Relaxed surfaces of ZnInRh2 (Fm-3m)

Miller indices refer to the conventional cell with roughly a = 6.2 Å. A slab's termination, or an adsorbate's site, needn't be the most stable one. Unless it was free, the lattice is the bulk crystal's, which may come from another functional.

A (110) slab (4 In, 8 Rh and 4 Zn atoms), relaxed in RPBE:
16
Lattice="4.4683 0 0 0 6.3192 0 0 0 21.0425" pbc="T T F"
In 0 3.16 6.957
Zn 0 0 7.17
Rh 2.234 1.562 7.299
Rh 2.234 4.757 7.299
Rh 0 1.598 9.354
Zn 2.234 3.16 9.418
Rh 0 4.721 9.354
In 2.234 0 9.481
Zn 0 0 11.625
In 0 3.16 11.561
Rh 2.234 1.562 11.688
Rh 2.234 4.758 11.688
Rh 0 1.598 13.744
Rh 0 4.721 13.744
Zn 2.234 3.16 13.872
In 2.234 0 14.086

A (110) slab with H added as an adsorbate (1 H, 8 In, 16 Rh and 8 Zn atoms), relaxed in RPBE with the first 16 atoms held:
33
Lattice="4.4683 6.3192 0 -4.4683 6.3192 0 0 0 21.0425" pbc="T T F"
In 0 3.16 5.707
In 0 9.479 5.707
Zn 0 0 5.92
Zn 0 6.319 5.92
Rh -2.234 4.757 6.049
Rh 2.234 4.757 6.049
Rh -2.234 7.881 6.049
Rh 2.234 7.881 6.049
Rh 0 1.598 8.104
Rh 0 4.721 8.104
Rh 0 7.917 8.104
Rh 0 11.04 8.104
Zn -2.234 3.16 8.168
Zn 2.234 3.16 8.168
In -2.234 6.319 8.231
In 2.234 6.319 8.231
In 0 3.16 10.321
In 0 9.479 10.314
Zn 0 0.011 10.357
Rh -2.231 4.758 10.436
Rh 2.231 4.758 10.436
Zn 0 6.308 10.357
Rh -2.238 7.88 10.436
Rh 2.238 7.88 10.436
Rh 0 7.872 12.476
Rh 0 11.085 12.476
Rh 0 1.632 12.561
Rh 0 4.687 12.561
Zn -2.188 9.479 12.626
Zn 2.188 9.479 12.626
In -2.234 6.319 12.844
In 2.234 6.319 12.844
H 0 3.16 13.441
